Relaxed surfaces of CaZnSn (P63mc)

Miller indices refer to the conventional cell with roughly a = 4.7 Å, c = 7.5 Å. A slab's termination, or an adsorbate's site, needn't be the most stable one. Unless it was free, the lattice is the bulk crystal's, which may come from another functional.

A (0001) slab (4 Ca, 4 Sn and 4 Zn atoms), relaxed in r2SCAN with the first 4 atoms held:
12
Lattice="4.6433 0 0 -2.3216 4.0212 0 0 0 28.7484" pbc="T T F"
Sn 0 2.681 11.996
Ca 0 0 13.661
Zn 0 2.681 15.088
Sn 2.322 1.34 15.784
Zn 0 2.681 8.027
Sn 2.322 1.34 8.215
Ca 0 0 9.809
Zn 2.322 1.34 11.246
Ca 0 0 17.434
Zn 2.322 1.34 18.877
Sn 0 2.681 19.637
Ca 0 0 21.209

A (10-12) slab (10 Ca, 10 Sn and 10 Zn atoms), relaxed in r2SCAN with the first 8 atoms held:
30
Lattice="4.6433 0 0 0 11.0498 0 0 0 27.4767" pbc="T T F"
Sn 2.322 7.626 11.694
Zn 2.322 5.197 13.025
Sn 0 0.15 13.532
Ca 2.322 2.267 13.825
Ca 0 7.792 13.825
Zn 2.322 9.746 13.944
Sn 0 4.699 14.452
Zn 0 2.27 15.783
Sn 0 6.145 7.989
Zn 2.322 0.815 8.111
Ca 0 2.82 8.201
Ca 2.322 8.3 8.152
Zn 2.322 5.073 8.826
Sn 0 10.622 8.896
Zn 0 8.125 10.227
Sn 2.322 3.042 10.706
Zn 0 1.61 11.124
Ca 0 5.173 11.107
Ca 2.322 10.673 11.107
Sn 2.322 8.301 16.3
Ca 2.322 5.028 16.456
Ca 0 10.423 16.717
Zn 0 6.953 16.85
Sn 2.322 1.873 17.213
Zn 2.322 10.66 18.825
Zn 2.322 4.095 19.131
Sn 0 5.409 19.173
Ca 0 2.004 19.383
Ca 2.322 7.668 19.622
Sn 0 9.938 20.026

A (10-13) slab (10 Ca, 10 Sn and 10 Zn atoms), relaxed in r2SCAN with the first 12 atoms held:
30
Lattice="4.6433 0 0 2.3216 14.246 0 0 0 25.358" pbc="T T F"
Sn 4.643 2.888 11.431
Ca 4.643 6.044 11.415
Sn 4.643 9.444 11.788
Zn 2.322 7.938 11.911
Zn 4.643 0.247 12.267
Ca 2.322 11.464 12.485
Ca 2.322 2.639 13.554
Sn 4.643 13.729 13.57
Sn 2.322 6.038 13.927
Zn 4.643 4.533 14.05
Zn 4.643 11.088 14.406
Ca 4.643 8.059 14.624
Sn 2.322 2.2 7.547
Zn 4.643 0.981 8.112
Ca 4.643 4.225 8.06
Zn 4.643 7.704 8.67
Ca 2.322 9.596 9.199
Sn 2.322 6.355 9.271
Sn 2.322 12.882 9.604
Zn 2.322 3.647 10.046
Zn 4.643 11.647 10.181
Ca 2.322 0.634 10.301
Sn 2.322 10.44 15.712
Ca 2.322 13.614 15.727
Zn 2.322 1.35 16.143
Sn 4.643 2.674 16.144
Zn 2.322 7.832 16.705
Ca 2.322 4.782 17.036
Ca 4.643 10.004 17.721
Sn 4.643 6.925 17.829

A (20-23) slab (14 Ca, 14 Sn and 14 Zn atoms), relaxed in r2SCAN with the first 17 atoms held:
42
Lattice="4.6433 0 0 2.3216 19.3703 0 0 0 26.4538" pbc="T T F"
Ca 2.322 0.457 11.078
Sn 4.643 12.221 11.877
Ca 2.322 14.359 11.865
Sn 4.643 16.855 12.139
Zn 2.322 6.207 12.229
Zn 2.322 10.841 12.491
Ca 4.643 8.89 12.652
Sn 4.643 1.284 13.45
Ca 2.322 3.421 13.438
Sn 4.643 5.918 13.712
Zn 4.643 14.64 13.802
Zn 4.643 19.274 14.064
Ca 2.322 17.323 14.225
Sn 2.322 9.717 15.023
Ca 4.643 11.854 15.011
Sn 2.322 14.351 15.285
Zn 4.643 3.703 15.375
Zn 2.322 1.519 8.432
Ca 4.643 17.076 8.485
Sn 2.322 14.873 8.656
Sn 4.643 0.156 8.876
Ca 2.322 11.58 9.397
Zn 4.643 9.542 9.53
Zn 4.643 13.934 9.654
Sn 2.322 3.73 10.136
Ca 4.643 5.954 10.163
Sn 2.322 8.425 10.479
Zn 2.322 17.202 10.585
Zn 4.643 2.48 10.86
Zn 4.643 8.433 15.688
Ca 2.322 6.437 15.759
Ca 4.643 0.887 16.686
Sn 4.643 18.108 16.742
Sn 2.322 3.34 16.895
Zn 2.322 12.28 17.048
Zn 2.322 16.813 16.996
Ca 4.643 14.811 17.421
Sn 4.643 7.426 18.245
Sn 4.643 11.837 18.414
Ca 2.322 9.628 18.463
Ca 4.643 4.269 18.705
Zn 2.322 6.186 18.675
